Relaxed structures: Pm-3m KMgF3(100) on P4/nmm LaOF(001)

1 cell of KMgF3(100) on 1 of LaOF(001), with [001] along [100]; the film is strained by +2.8% and +2.8% in the plane and −1.2% along its normal. The learned potential PET-MAD placed the film on the substrate, for up to three pairs of terminations. DFT then relaxed up to 6 Å on each side of the interface, with the rest of the substrate held and the rest of the film rigid, and the same atoms of each slab alone.

The strained slab of Pm-3m KMgF3(100) alone (15 F, 5 K and 5 Mg atoms), relaxed in r2SCAN+rVV10:
25
Lattice="4.0587 0 0 0 4.0587 0 0 0 30.72" pbc="T T F"
F 2.074 2.011 6.534
F 0.042 4.04 6.532
Mg 0.045 2.011 6.635
K 2.076 4.04 8.488
F 0.045 2.01 8.553
Mg 0.047 2.011 10.508
F 2.076 2.01 10.5
F 0.046 4.04 10.501
F 0.048 2.01 12.462
K 2.077 4.04 12.462
Mg 0.048 2.01 14.412
F 2.077 2.01 14.412
F 0.048 4.04 14.412
F 0.048 2.01 16.363
K 2.077 4.04 16.363
Mg 0.048 2.01 18.313
F 2.077 2.01 18.313
F 0.048 4.04 18.313
F 0.047 2.01 20.272
K 2.075 4.036 20.252
Mg 0.046 2.01 22.239
F 2.077 2.01 22.218
F 0.048 4.04 22.219
K 2.078 4.039 24.078
F 0.045 2.012 24.188

The interface (23 F, 5 K, 8 La, 5 Mg and 8 O atoms), relaxed in r2SCAN+rVV10:
49
Lattice="4.0587 0 0 0 4.0587 0 0 0 56" pbc="T T F"
F 0.025 4.056 7.084
La 4.057 2.022 8.44
O 2.029 2.029 9.595
O 4.058 0.001 9.835
La 2.024 4.058 10.974
F 0 0 12.635
F 2.029 2.029 12.635
La 0 2.029 14.279
O 0 0 15.534
O 2.029 2.029 15.534
La 2.029 0 16.788
F 0 0 18.432
F 2.029 2.029 18.432
La 0 2.029 20.076
O 0 0 21.331
O 2.029 2.029 21.331
La 2.029 0 22.585
F 0 0 24.229
F 2.029 2.029 24.229
La 4.045 2.03 25.877
O 2.04 2.03 27.084
O 4.026 0.001 27.157
La 1.922 0.001 28.363
F 0.511 2.032 29.263
F 1.998 0.002 31.234
K 3.923 2.03 31.543
Mg 1.936 0.001 33.227
F 3.969 0.001 33.287
F 1.92 2.031 33.289
F 1.94 0.001 35.204
K 3.967 2.031 35.233
Mg 1.939 0.002 37.164
F 3.968 0.002 37.164
F 1.939 2.031 37.164
F 1.939 0.002 39.114
K 3.968 2.031 39.114
Mg 1.939 0.002 41.065
F 3.968 0.002 41.065
F 1.939 2.031 41.065
F 1.939 0.002 43.015
K 3.968 2.031 43.015
Mg 1.94 0.004 44.968
F 3.967 0 44.978
F 1.934 2.032 44.976
F 1.937 0.002 46.923
K 3.964 2.03 46.983
Mg 1.935 0.002 48.842
F 3.963 0.001 48.942
F 1.933 2.032 48.946

The strained slab of Pm-3m KMgF3(100) alone (15 F, 5 K and 5 Mg atoms), relaxed in r2SCAN+rVV10:
25
Lattice="4.0587 0 0 0 4.0587 0 0 0 30.72" pbc="T T F"
F 1.937 0.007 6.534
K 3.967 2.034 6.642
Mg 1.937 0.006 8.477
F 3.966 0.006 8.507
F 1.937 2.036 8.507
F 1.937 0.006 10.449
K 3.968 2.035 10.467
Mg 1.938 0.006 12.408
F 3.968 0.006 12.408
F 1.938 2.036 12.408
F 1.938 0.006 14.358
K 3.968 2.036 14.358
Mg 1.938 0.006 16.308
F 3.968 0.006 16.308
F 1.938 2.036 16.308
F 1.938 0.006 18.259
K 3.968 2.036 18.259
Mg 1.94 0.009 20.211
F 3.967 0.005 20.222
F 1.934 2.036 20.22
F 1.937 0.006 22.166
K 3.964 2.034 22.226
Mg 1.935 0.007 24.086
F 3.963 0.005 24.185
F 1.932 2.036 24.189
